Relaxed point defects in MgZnTe2 (P-4m2)

Each is one defect in a periodic cell, named by the atoms that it adds and removes. Nearby atoms may have rearranged, and its site needn't be the most stable one. Unless it was free, the lattice is the bulk crystal's, which may come from another functional.

Ag in place of one Mg atom (AgMg11Te24Zn12, charge -1), loosely relaxed in r2SCAN+rVV10:
48
Lattice="-4.4091 -8.8182 -6.3188 4.4091 -8.8182 6.3188 -8.8182 4.4091 6.3188" pbc="T T T"
Zn -2.245 -11.049 -3.172
Zn -6.572 -6.603 -3.183
Zn -2.241 -6.593 -3.166
Te -2.196 -13.247 -1.674
Te -6.618 -8.819 -1.679
Te -2.205 -8.82 -1.686
Te -6.615 -4.404 -1.665
Te -2.2 -4.391 -1.67
Mg 0.002 -13.261 0.014
Mg -4.408 -8.815 -0.018
Mg -0.012 -8.817 -0.009
Mg -8.848 -4.406 -0.02
Mg -4.404 -4.398 -0.002
Mg -0.002 -4.372 0.015
Te 0.008 -15.433 1.675
Te -4.396 -11.02 1.653
Te -0.007 -11.026 1.652
Te -8.827 -6.61 1.673
Te -4.409 -6.612 1.671
Te -0.007 -6.611 1.653
Te -8.827 -2.207 1.675
Te -4.406 -2.2 1.677
Te -0.001 -2.199 1.676
Zn -2.168 -2.217 3.144
Zn -6.597 -11.058 3.161
Zn -2.196 -11.028 3.156
Zn 2.186 -10.991 3.169
Zn 2.192 -6.651 3.171
Zn -6.621 -6.619 3.159
Zn -2.194 -6.621 3.159
Zn -6.617 -2.191 3.154
Te -6.608 -13.225 4.629
Te -6.614 -8.826 4.638
Te -2.208 -8.824 4.648
Te 2.202 -8.821 4.632
Te -6.614 -4.407 4.642
Te -6.618 0.012 4.64
Te -2.209 -4.421 4.654
Mg -4.416 -8.82 6.321
Mg 0.032 -8.823 6.294
Mg -4.412 -4.415 6.33
Mg 0.012 -4.423 6.315
Mg -4.411 0.002 6.314
Te -4.411 -6.62 7.994
Te 0.018 -6.625 7.981
Te -4.41 -2.202 7.988
Zn -2.182 -6.575 9.479
Ag -4.406 -4.406 12.625

Ag in place of one Mg atom (AgMg11Te24Zn12, charge +1, atomic moments summing to 1.3 μB), relaxed in r2SCAN+rVV10:
48
Lattice="-4.4091 -8.8182 -6.3188 4.4091 -8.8182 6.3188 -8.8182 4.4091 6.3188" pbc="T T T"
Zn -2.189 -11.006 -3.133
Zn -6.635 -6.627 -3.128
Te -2.202 -13.246 -1.683
Te -6.628 -8.819 -1.654
Te -6.676 -4.412 -1.665
Te -2.247 -4.404 -1.675
Te -2.204 -8.818 -1.64
Mg -4.404 -13.224 -0.005
Mg -4.422 -8.819 0.016
Mg -8.891 -4.409 0.031
Mg -4.453 -4.415 0.013
Ag -0.006 -0.01 -0.004
Te -0.006 -15.483 1.723
Te 0.001 -11.064 1.668
Te -4.391 -11.032 1.679
Te -8.83 -6.614 1.684
Te -4.407 -6.615 1.682
Te 0.008 -6.581 1.659
Te -8.83 -2.193 1.671
Te -4.418 -2.206 1.672
Te -0.01 -2.163 1.731
Zn -6.61 -11.002 3.137
Zn -2.192 -6.61 3.149
Zn -2.194 -11.036 3.166
Zn -6.613 -6.604 3.159
Zn -11.006 -2.222 3.182
Zn -6.625 -2.197 3.162
Zn -2.24 -2.196 3.188
Te -6.67 -13.228 4.585
Te -6.581 -8.819 4.637
Te -2.129 -8.82 4.623
Te 2.259 -8.823 4.575
Te -6.615 -4.402 4.638
Te -2.194 -4.414 4.637
Te -6.626 0.018 4.631
Mg -8.795 -8.88 6.282
Mg -4.357 -8.828 6.293
Mg 0.069 -8.82 6.337
Mg -8.803 -4.415 6.318
Mg -4.408 -4.401 6.297
Mg -4.434 0.02 6.316
Mg -8.832 0.057 6.283
Te -4.405 -6.619 7.952
Te 0.011 -6.607 7.986
Te -4.391 -2.195 7.966
Zn -6.592 -6.646 9.438
Zn -2.217 -6.621 9.441
Zn -6.587 -2.192 9.427

Ag in place of one Mg atom (AgMg11Te24Zn12, charge +3), loosely relaxed in r2SCAN+rVV10:
48
Lattice="-4.4091 -8.8182 -6.3188 4.4091 -8.8182 6.3188 -8.8182 4.4091 6.3188" pbc="T T T"
Zn -7.17 -6.631 -2.767
Te -2.326 -4.482 -1.83
Te -6.559 -8.857 -1.684
Te -2.205 -8.813 -1.698
Te -6.685 -4.367 -1.674
Te -2.206 -13.23 -1.629
Mg -0.117 -4.385 -0.167
Ag -0.578 -0.553 -0.072
Mg -4.431 -13.135 0.018
Mg -4.377 -8.809 0.049
Mg -4.437 -4.449 -0.024
Mg -8.712 -8.823 0.073
Mg -8.79 -4.332 0.136
Te 0.541 -15.797 1.063
Te -0.107 -11.055 1.621
Te -0.06 -6.523 1.613
Te -4.331 -2.232 1.64
Te -8.76 -6.596 1.7
Te -4.383 -6.602 1.677
Te -8.58 -2.12 1.73
Te -4.517 -11.012 1.754
Te 0.093 -2.342 1.771
Zn 2.096 -11.078 3.078
Zn -2.277 -10.984 3.13
Zn 2.123 -6.47 3.058
Zn -10.823 -2.293 3.054
Zn -2.178 -2.234 3.138
Zn -10.899 -6.63 3.218
Zn -2.204 -6.586 3.161
Zn -6.56 -6.503 3.153
Zn -6.422 -2.261 3.248
Zn -6.665 -10.843 3.288
Te 2.02 -8.771 4.417
Te -2.137 -8.798 4.607
Te -2.176 -4.399 4.638
Te -6.486 -8.655 4.679
Te -6.554 -4.404 4.732
Te -6.553 -0.074 4.762
Te -6.898 -12.749 5.199
Mg -8.745 -8.812 6.231
Mg -4.296 -8.766 6.346
Mg -8.821 -4.387 6.302
Mg 0.03 -8.829 6.351
Mg -4.319 -4.339 6.358
Te -4.461 -6.558 8.022
Te -0.088 -6.574 7.974
Te -4.401 -2.18 8.089
Zn -2.29 -7.172 9.207

Ag in place of one Mg atom (AgMg11Te24Zn12, atomic moments summing to 0.6 μB), relaxed in r2SCAN+rVV10:
48
Lattice="-4.4091 -8.8182 -6.3188 4.4091 -8.8182 6.3188 -8.8182 4.4091 6.3188" pbc="T T T"
Zn -2.211 -11.009 -3.159
Zn -6.599 -6.644 -3.168
Te -2.213 -13.249 -1.694
Te -6.625 -8.829 -1.657
Te -2.195 -8.821 -1.655
Te -6.61 -4.429 -1.686
Te -2.217 -4.406 -1.68
Mg -4.411 -8.818 0
Mg -8.837 -4.407 -0.019
Mg -4.418 -4.414 0.004
Te -0.01 -11.073 1.64
Te 0.036 -15.492 1.705
Te -4.388 -11.028 1.652
Te -8.829 -6.608 1.673
Te -4.41 -6.617 1.677
Te 0.004 -6.592 1.667
Te -8.812 -2.205 1.667
Te -4.417 -2.211 1.679
Te -0.034 -2.171 1.727
Zn -6.587 -11.033 3.138
Zn -2.197 -11.041 3.154
Zn -6.62 -6.61 3.16
Zn -2.198 -6.63 3.158
Zn -10.998 -2.214 3.17
Zn -6.621 -2.193 3.162
Zn -2.228 -2.222 3.188
Te -6.614 -13.197 4.631
Te 2.2 -8.854 4.62
Te -6.602 -8.824 4.631
Te -2.193 -8.837 4.635
Te -6.617 -4.404 4.644
Te -6.62 0.023 4.64
Te -2.206 -4.435 4.653
Mg -8.811 -8.892 6.282
Mg -4.4 -8.82 6.311
Mg 0.024 -8.833 6.309
Mg -8.811 -4.416 6.324
Mg -4.417 -4.418 6.32
Mg 0.006 -4.423 6.318
Mg -4.426 0.003 6.323
Mg -8.826 0.052 6.299
Te -4.41 -6.62 7.986
Te 0.013 -6.625 7.984
Te -4.398 -2.208 7.981
Zn -6.631 -6.615 9.451
Zn -2.203 -6.573 9.475
Zn -6.593 -2.242 9.47
Ag -4.417 -4.43 12.614

Ag in place of one Mg atom (AgMg11Te24Zn12, charge +2, atomic moments summing to 0.6 μB), loosely relaxed in r2SCAN+rVV10:
48
Lattice="-4.4091 -8.8182 -6.3188 4.4091 -8.8182 6.3188 -8.8182 4.4091 6.3188" pbc="T T T"
Zn -7.174 -6.638 -2.765
Te -2.304 -4.484 -1.817
Te -6.561 -8.864 -1.676
Te -2.197 -8.823 -1.696
Te -6.684 -4.369 -1.675
Te -2.218 -13.256 -1.637
Mg -0.114 -4.415 -0.12
Ag -0.535 -0.536 -0.051
Mg -4.436 -13.145 0.009
Mg -4.37 -8.804 0.044
Mg -4.425 -4.434 -0.031
Mg -8.714 -8.811 0.086
Mg -8.783 -4.299 0.148
Te 0.589 -15.787 1.061
Te -0.103 -11.092 1.622
Te -0.05 -6.579 1.613
Te -4.332 -2.222 1.647
Te -4.514 -11.011 1.742
Te -8.77 -6.573 1.688
Te -4.378 -6.587 1.66
Te -8.562 -2.09 1.733
Te 0.078 -2.366 1.783
Zn 2.087 -11.069 3.097
Zn -2.275 -10.976 3.125
Zn -6.555 -6.457 3.125
Zn 2.138 -6.529 3.072
Zn -10.796 -2.295 3.061
Zn -2.175 -2.255 3.14
Zn -10.916 -6.645 3.215
Zn -2.195 -6.605 3.154
Zn -6.661 -10.794 3.292
Zn -6.421 -2.225 3.258
Te 2.029 -8.803 4.448
Te -2.185 -8.804 4.624
Te -2.195 -4.42 4.65
Te -6.532 -8.592 4.659
Te -6.559 -4.378 4.725
Te -6.555 -0.042 4.773
Te -6.857 -12.708 5.192
Mg -8.764 -8.833 6.211
Mg -4.352 -8.761 6.321
Mg 0.011 -8.85 6.303
Mg -8.822 -4.425 6.306
Mg -4.339 -4.342 6.365
Te -4.47 -6.565 8.015
Te -0.082 -6.596 7.961
Te -4.394 -2.174 8.075
Zn -2.294 -7.161 9.198

Bi in place of one Te atom (BiMg12Te23Zn12, charge +1, atomic moments summing to 1.3 μB), loosely relaxed in r2SCAN+rVV10:
48
Lattice="-4.4091 -8.8182 -6.3188 4.4091 -8.8182 6.3188 -8.8182 4.4091 6.3188" pbc="T T T"
Zn -6.801 -6.593 -2.972
Zn -2.111 -6.607 -2.92
Te -2.265 -13.23 -1.774
Te -6.603 -8.836 -1.659
Te -2.179 -8.871 -1.596
Te -6.605 -4.364 -1.635
Te -2.17 -4.347 -1.595
Mg -8.833 -8.814 0.02
Mg -4.402 -8.814 0.037
Mg -8.843 -4.399 0.042
Mg -4.394 -4.402 0.047
Te -0.02 -6.616 1.624
Te 0.018 -11.165 1.659
Te -4.386 -11.039 1.654
Te -8.811 -6.611 1.676
Te -4.404 -6.614 1.687
Te -8.871 -2.197 1.713
Te -4.441 -2.191 1.692
Te -0.009 -2.068 1.659
Bi 0.058 -15.442 1.823
Zn -6.59 -11.025 3.114
Zn -2.193 -11.016 3.134
Zn -11.023 -6.576 3.128
Zn -2.217 -2.204 3.136
Zn -6.605 -6.61 3.16
Zn -2.189 -6.619 3.154
Zn -6.635 -2.21 3.19
Te 2.139 -8.829 4.546
Te -6.571 -13.222 4.604
Te -6.575 -8.841 4.613
Te -2.199 -8.83 4.627
Te -2.193 -4.402 4.614
Te -6.605 0.012 4.641
Te -6.615 -4.419 4.651
Mg -8.859 -8.837 6.116
Mg -4.393 -8.835 6.318
Mg 0.001 -8.844 6.3
Mg -4.389 -4.405 6.29
Mg 0.003 -4.399 6.286
Mg -8.777 -4.479 6.361
Mg -8.77 0.067 6.362
Te -4.377 -6.614 7.96
Te 0.026 -6.614 7.957
Te -4.396 -2.213 7.972
Zn -6.574 -6.651 9.435
Zn -6.635 -2.214 9.395
Zn -2.19 -6.625 9.461
Mg -4.452 -4.393 12.433

Bi in place of one Te atom (BiMg12Te23Zn12, charge +3), relaxed in r2SCAN+rVV10:
48
Lattice="-4.4091 -8.8182 -6.3188 4.4091 -8.8182 6.3188 -8.8182 4.4091 6.3188" pbc="T T T"
Zn -7.358 -6.564 -3.04
Bi -4.379 -6.581 -2.396
Te -6.66 -8.794 -1.811
Te -6.605 -4.359 -1.797
Te -2.118 -4.393 -1.765
Te -2.24 -13.248 -1.732
Te -2.182 -8.839 -1.744
Mg 0.027 -8.785 0.049
Mg -4.447 -8.691 0.023
Mg -4.375 -4.555 0.043
Mg -8.796 -4.512 0.001
Te -8.541 -2.208 1.479
Te -0.043 -11.058 1.645
Te -4.444 -10.97 1.564
Te -4.354 -2.264 1.574
Te 0.052 -2.146 1.645
Te -8.738 -6.641 1.686
Te -0.014 -6.598 1.679
Te -4.415 -6.632 1.809
Zn -2.284 -10.907 3.023
Zn -2.194 -2.25 3.02
Zn -6.615 -11.004 3.058
Zn -10.953 -6.668 3.07
Zn -2.174 -6.576 3.199
Zn -6.467 -2.236 3.151
Zn -6.599 -6.63 3.262
Zn -10.291 -2.223 3.268
Te -6.481 -13.222 4.531
Te -6.587 -8.897 4.649
Te -2.18 -8.819 4.59
Te 2.199 -8.802 4.555
Te -6.655 -4.392 4.646
Te -2.229 -4.341 4.592
Te -6.596 0.002 4.575
Mg -8.834 -8.609 6.1
Mg 0.019 -8.917 6.225
Mg -4.362 -8.751 6.247
Mg -0.038 -4.322 6.224
Mg -4.422 -4.373 6.255
Mg -4.45 0.019 6.322
Mg -8.716 -0.017 6.358
Te -0.223 -6.622 7.747
Te -4.453 -6.581 7.91
Te -4.391 -2.197 7.932
Zn -6.623 -6.56 9.343
Zn -2.302 -6.634 9.404
Zn -6.579 -2.189 9.374
Mg -4.338 -4.764 12.255

Bi in place of one Te atom (BiMg12Te23Zn12, charge +2, atomic moments summing to 0.6 μB), relaxed in r2SCAN+rVV10:
48
Lattice="-4.4091 -8.8182 -6.3188 4.4091 -8.8182 6.3188 -8.8182 4.4091 6.3188" pbc="T T T"
Bi -4.356 -7.356 -4.305
Zn -2.168 -10.912 -3.096
Zn -6.718 -6.802 -3.031
Te -2.256 -4.412 -1.758
Te -2.318 -13.198 -1.742
Te -6.549 -4.49 -1.733
Te -2.196 -8.786 -1.527
Te -6.768 -8.885 -1.44
Mg -0.073 -4.224 -0.065
Mg -8.714 -4.448 -0.004
Mg -4.412 -4.421 0.014
Mg -4.472 -8.789 0.081
Mg 0.061 -8.685 0.119
Te -8.678 -2.214 1.625
Te -4.375 -11.027 1.657
Te -0.027 -11.024 1.665
Te -8.834 -6.578 1.741
Te -4.415 -6.585 1.708
Te -0.051 -6.394 1.665
Te -4.402 -2.225 1.7
Te -0.064 -1.663 1.835
Zn -6.579 -11.023 3.087
Zn -2.231 -11.064 3.178
Zn -6.596 -6.598 3.184
Zn -2.225 -6.605 3.184
Zn -10.678 -2.275 3.242
Zn -6.568 -2.214 3.225
Zn -2.334 -2.163 3.31
Te -6.408 -13.255 4.515
Te 2.087 -8.834 4.521
Te -6.538 -8.857 4.617
Te -2.178 -8.84 4.61
Te -6.633 -4.409 4.689
Te -2.19 -4.409 4.662
Te -6.664 0.037 4.665
Mg -8.834 -8.345 5.902
Mg -0.02 -8.879 6.323
Mg -4.349 -8.803 6.31
Mg -4.404 -4.391 6.31
Mg -0.025 -4.426 6.372
Mg -4.585 0.004 6.47
Te 0.054 -6.679 7.955
Te -4.363 -6.609 7.959
Te -4.425 -2.237 8.036
Zn -2.145 -6.669 9.403
Zn -6.582 -6.645 9.359
Zn -6.65 -2.183 9.413
Mg -4.348 -4.507 12.068

Bi in place of one Te atom (BiMg24Te47Zn24, charge -1), relaxed in r2SCAN+rVV10:
96
Lattice="0 8.8182 12.6376 8.8182 -13.2274 0 8.8182 13.2274 0" pbc="T T T"
Mg 8.818 -8.789 -0.001
Mg 4.403 -4.407 0.005
Mg 8.812 -4.386 0.008
Mg 13.225 -4.41 0.005
Mg 4.382 0.031 0.017
Mg 8.811 0.016 0.007
Mg 13.242 0.022 0.013
Mg 4.385 4.381 0.013
Mg 8.814 4.394 0.001
Mg 13.243 4.381 0.011
Mg 8.814 8.802 0.002
Mg 8.814 13.199 0.001
Bi 8.829 -11.021 1.584
Te 8.808 -6.565 1.676
Te 4.402 -2.199 1.672
Te 8.817 -2.182 1.681
Te 13.235 -2.202 1.675
Te 4.418 2.204 1.7
Te 8.817 2.205 1.682
Te 13.219 2.202 1.699
Te 4.393 6.609 1.67
Te 8.809 6.594 1.673
Te 13.227 6.609 1.672
Te 8.817 10.975 1.681
Zn 2.124 2.2 3.115
Zn 6.613 2.207 3.15
Zn 11.024 2.202 3.148
Zn 15.521 2.207 3.097
Zn 6.612 -6.628 3.175
Zn 11.002 -6.631 3.169
Zn 6.606 -2.195 3.162
Zn 11.029 -2.2 3.162
Zn 6.599 6.611 3.157
Zn 11.021 6.608 3.156
Zn 6.624 11.046 3.178
Zn 11.014 11.039 3.172
Te 6.607 -4.401 4.645
Te 11.02 -4.407 4.644
Te 6.617 4.408 4.648
Te 11.015 4.404 4.645
Te 6.608 8.815 4.643
Te 11.022 8.812 4.643
Te 2.223 -0.006 4.67
Te 6.619 0.009 4.655
Te 11.021 0.005 4.653
Te 15.413 0.003 4.664
Te 2.215 4.413 4.663
Te 15.408 4.41 4.657
Mg 8.81 -8.821 6.283
Mg 8.813 -4.417 6.321
Mg 4.406 -0.01 6.325
Mg 8.819 -0.003 6.329
Mg 13.233 -0.01 6.322
Mg 4.4 4.419 6.307
Mg 8.815 4.423 6.317
Mg 13.226 4.419 6.308
Mg 4.404 8.818 6.317
Mg 8.813 8.827 6.315
Mg 13.222 8.82 6.321
Mg 8.814 13.222 6.291
Te 8.816 -6.632 7.986
Te 8.818 -2.212 7.998
Te 4.402 2.215 7.974
Te 8.819 2.22 7.99
Te 13.234 2.214 7.973
Te 4.426 6.609 7.983
Te 8.813 6.624 7.999
Te 13.202 6.61 7.985
Te 4.4 11.014 7.999
Te 8.815 11.026 7.996
Te 13.234 11.016 8.004
Te 8.817 15.429 7.978
Zn 6.618 -2.214 9.502
Zn 11.02 -2.213 9.5
Zn 6.601 2.217 9.469
Zn 11.037 2.217 9.468
Zn 2.213 6.605 9.458
Zn 6.609 6.635 9.488
Zn 11.017 6.632 9.488
Zn 15.42 6.602 9.457
Zn 6.609 11.024 9.481
Zn 11.022 11.023 9.481
Zn 6.617 15.421 9.468
Zn 11.019 15.421 9.467
Te 6.607 0.026 10.942
Te 11.026 0.024 10.944
Te 2.209 8.786 10.948
Te 15.422 8.781 10.948
Te 2.202 4.4 10.955
Te 6.612 4.422 10.962
Te 11.017 4.419 10.964
Te 15.429 4.4 10.956
Te 6.603 8.829 10.982
Te 11.021 8.826 10.981
Te 6.604 13.227 10.972
Te 11.025 13.227 10.97

Bi in place of one Te atom (BiMg24Te47Zn24, atomic moments summing to 0.6 μB), relaxed in r2SCAN+rVV10:
96
Lattice="0 8.8182 12.6376 8.8182 -13.2274 0 8.8182 13.2274 0" pbc="T T T"
Mg 8.81 -4.483 0.034
Mg 4.402 -4.404 0.004
Mg 13.222 -4.41 0.004
Mg 4.404 0.024 0.023
Mg 8.807 -0.013 0.019
Mg 13.207 0.014 0.018
Mg 4.412 4.393 0.019
Mg 8.812 4.424 0.01
Mg 13.212 4.394 0.011
Mg 8.812 8.899 0.024
Te 8.809 -6.751 1.667
Te 4.404 -2.197 1.672
Te 8.815 -2.244 1.675
Te 13.227 -2.203 1.671
Te 4.434 2.208 1.698
Te 8.816 2.207 1.671
Te 13.202 2.208 1.691
Te 4.401 6.61 1.67
Te 13.217 6.61 1.668
Te 8.808 6.657 1.664
Te 8.815 11.16 1.669
Bi 8.825 -11.024 1.806
Zn 6.596 -6.647 3.16
Zn 11.018 -6.647 3.158
Zn 6.609 -2.207 3.159
Zn 11.022 -2.212 3.159
Zn 2.256 2.219 3.218
Zn 6.631 2.212 3.163
Zn 11.006 2.204 3.159
Zn 15.387 2.219 3.204
Zn 6.608 6.628 3.158
Zn 11.01 6.623 3.155
Zn 6.609 11.068 3.165
Zn 11.024 11.069 3.166
Te 6.611 -4.425 4.625
Te 11.009 -4.428 4.627
Te 6.621 0.003 4.648
Te 11.018 -0.002 4.646
Te 6.621 4.42 4.644
Te 11.007 4.413 4.638
Te 6.621 8.841 4.625
Te 11.003 8.839 4.62
Te 2.225 0.003 4.696
Te 15.406 0.004 4.691
Te 2.226 4.427 4.7
Te 15.395 4.421 4.694
Mg 8.81 -4.421 6.309
Mg 4.43 0.005 6.34
Mg 8.819 0.002 6.321
Mg 13.206 0.001 6.338
Mg 4.434 4.425 6.335
Mg 8.815 4.422 6.323
Mg 13.186 4.412 6.334
Mg 17.627 4.401 6.319
Mg 4.409 8.81 6.297
Mg 8.812 8.823 6.318
Mg 13.211 8.806 6.298
Mg 8.813 13.232 6.324
Te 8.814 -6.621 7.993
Te 8.814 -2.212 7.984
Te 4.396 2.222 7.997
Te 8.818 2.212 7.994
Te 13.233 2.213 8.003
Te 4.432 6.623 8
Te 8.81 6.62 8.002
Te 13.193 6.61 7.997
Te 4.425 11.008 7.976
Te 8.81 11.023 7.993
Te 13.2 11.009 7.973
Te 8.813 15.434 7.999
Zn 6.589 -2.217 9.439
Zn 11.039 -2.214 9.439
Zn 6.605 2.227 9.467
Zn 11.027 2.221 9.475
Zn 2.213 6.601 9.458
Zn 6.619 6.622 9.507
Zn 11.003 6.613 9.502
Zn 15.415 6.597 9.455
Zn 6.616 11.022 9.486
Zn 11.007 11.021 9.482
Zn 6.619 15.434 9.495
Zn 11.01 15.441 9.492
Te 6.565 -0.007 10.919
Te 11.06 -0.009 10.927
Te 2.239 8.819 10.93
Te 15.377 8.811 10.929
Te 2.195 4.422 10.974
Te 6.618 4.406 10.979
Te 11.007 4.403 10.983
Te 15.431 4.419 10.972
Te 6.606 8.828 10.985
Te 11.005 8.822 10.979
Te 6.609 13.226 10.973
Te 11.014 13.229 10.967
Mg 8.803 -4.335 12.483
Mg 8.808 -0.072 12.48

Sn in place of one Te atom (Mg12SnTe23Zn12, charge +2, atomic moments summing to 1 μB), relaxed in r2SCAN+rVV10:
48
Lattice="-4.4091 -8.8182 -6.3188 4.4091 -8.8182 6.3188 -8.8182 4.4091 6.3188" pbc="T T T"
Zn -7.213 -6.606 -2.835
Zn -1.955 -6.612 -2.626
Te -2.185 -13.247 -1.668
Te -6.624 -8.832 -1.708
Te -6.587 -4.389 -1.704
Te -2.169 -8.92 -1.551
Te -2.157 -4.302 -1.54
Mg -8.821 -4.444 -0.052
Mg -4.444 -8.782 0.014
Mg -4.425 -4.445 0.029
Mg 0.045 -8.84 0.116
Mg 0.065 -4.367 0.117
Te -4.424 -11.012 1.619
Te -8.846 -6.616 1.628
Te -8.977 -2.189 1.597
Te -4.397 -6.613 1.677
Te 0.014 -6.606 1.711
Te -4.5 -2.22 1.66
Te 0.004 -11.07 1.755
Te -0.01 -2.135 1.753
Zn -6.636 -11.027 3.049
Zn -2.272 -10.99 3.121
Zn -6.629 -6.583 3.071
Zn -2.292 -2.235 3.124
Zn -10.993 -6.64 3.158
Zn -2.197 -6.61 3.163
Zn -6.577 -2.205 3.276
Te -6.539 -13.253 4.504
Te -6.565 -8.815 4.515
Te -2.191 -8.826 4.621
Te -6.682 -4.433 4.623
Te -2.226 -4.402 4.62
Te -6.659 0.034 4.618
Te 2.241 -8.8 4.667
Mg -4.411 -8.763 6.236
Mg -8.734 -8.601 6.15
Mg -8.705 4.212 6.151
Mg 0.008 -8.876 6.28
Mg -4.442 -4.398 6.263
Mg -0.012 -4.361 6.263
Mg -4.437 -0.02 6.296
Sn -7.638 -11.004 7.634
Te -4.473 -6.605 7.933
Te -0.074 -6.62 7.873
Te -4.443 -2.216 7.949
Zn -2.273 -6.65 9.361
Zn -6.585 -6.584 9.492
Zn -6.593 -2.21 9.475

Sn in place of one Te atom (Mg12SnTe23Zn12, charge +4), loosely relaxed in r2SCAN+rVV10:
48
Lattice="-4.4091 -8.8182 -6.3188 4.4091 -8.8182 6.3188 -8.8182 4.4091 6.3188" pbc="T T T"
Zn -2.281 -11.041 -3.213
Zn -7.173 -6.617 -2.787
Te -2.358 -13.255 -1.763
Te -6.628 -8.853 -1.693
Te -6.569 -4.392 -1.675
Te -2.241 -8.889 -1.629
Te -2.225 -4.341 -1.608
Mg -8.779 -8.851 0.035
Mg -4.47 -8.758 0.016
Mg -8.643 -4.508 0.11
Mg -4.424 -4.493 0.076
Mg -0.104 -8.84 0.169
Mg -0.069 -4.38 0.164
Te -4.418 -10.985 1.635
Te -0.084 -11.155 1.709
Te -0.075 -6.61 1.715
Te -8.812 -2.181 1.684
Te -4.481 -2.24 1.683
Te -0.064 -2.056 1.687
Te -8.826 -6.682 1.757
Te -4.399 -6.651 1.768
Zn -6.614 -11.011 2.999
Zn 2.099 -11.01 3.135
Zn -6.593 -6.341 3.068
Zn -2.293 -2.233 3.128
Zn -2.311 -11.005 3.162
Zn -2.201 -6.606 3.265
Zn -6.411 -2.199 3.411
Zn -10.48 -2.206 3.707
Te 2.068 -8.795 4.585
Te -2.237 -4.377 4.642
Te -6.454 -13.135 4.68
Te -6.505 -8.917 4.707
Te -2.186 -8.843 4.658
Te -6.705 -4.401 4.788
Te -6.671 0.016 4.777
Mg -8.904 -8.057 5.683
Mg -4.389 -4.374 6.326
Mg -0.069 -4.347 6.316
Mg -0.03 -8.856 6.371
Mg -4.261 -8.682 6.395
Sn -7.193 -11.031 6.74
Te -0.082 -6.583 7.957
Te -4.44 -2.209 8.019
Te -4.478 -6.533 8.067
Zn -2.248 -6.882 9.348
Zn -6.655 -2.217 9.406
Mg -4.451 -5.163 11.977

Sn in place of one Te atom (Mg12SnTe23Zn12, charge +3, atomic moments summing to 0.5 μB), loosely relaxed in r2SCAN+rVV10:
48
Lattice="-4.4091 -8.8182 -6.3188 4.4091 -8.8182 6.3188 -8.8182 4.4091 6.3188" pbc="T T T"
Zn -6.834 -6.359 -3.245
Te -6.534 -8.629 -1.809
Te -2.216 -4.499 -1.601
Te -6.632 -4.331 -1.623
Te -2.177 -13.331 -1.5
Te -2.085 -8.998 -1.505
Mg -4.469 -8.85 0.007
Mg -8.811 -4.527 0.077
Mg -4.445 -4.45 0.063
Mg 0.039 -4.413 0.065
Mg 0.089 -8.787 0.306
Sn -0.579 -14.244 0.894
Te -0.048 -11.375 1.643
Te -4.463 -11.014 1.698
Te -4.303 -6.666 1.671
Te -8.739 -2.289 1.678
Te -4.415 -2.263 1.732
Te -0.025 -2.166 1.744
Te -8.73 -6.751 1.764
Te 0.032 -6.559 1.826
Zn -11.033 -6.612 3.044
Zn -6.66 -11.067 3.159
Zn -2.296 -10.979 3.184
Zn -6.362 -6.812 3.19
Zn -6.579 -2.3 3.232
Zn -2.264 -2.121 3.237
Zn -2.195 -6.586 3.268
Zn -10.387 -2.323 3.615
Te -6.538 -13.278 4.646
Te 2.115 -8.941 4.614
Te -2.238 -8.819 4.661
Te -6.678 -4.587 4.727
Te -2.264 -4.346 4.659
Te -6.594 -0.089 4.706
Te -6.705 -8.93 4.761
Mg -8.755 -7.015 4.919
Mg -4.306 -0.069 6.254
Mg -4.432 -8.854 6.351
Mg -0.063 -8.91 6.354
Mg -4.422 -4.481 6.377
Mg -0.132 -4.388 6.373
Te -0.14 -6.65 7.929
Te -4.403 -6.682 8.03
Te -4.407 -2.238 7.986
Zn -6.577 -6.778 9.444
Zn -2.237 -6.717 9.541
Zn -6.527 -2.292 9.514
Mg -4.404 -4.708 12.371
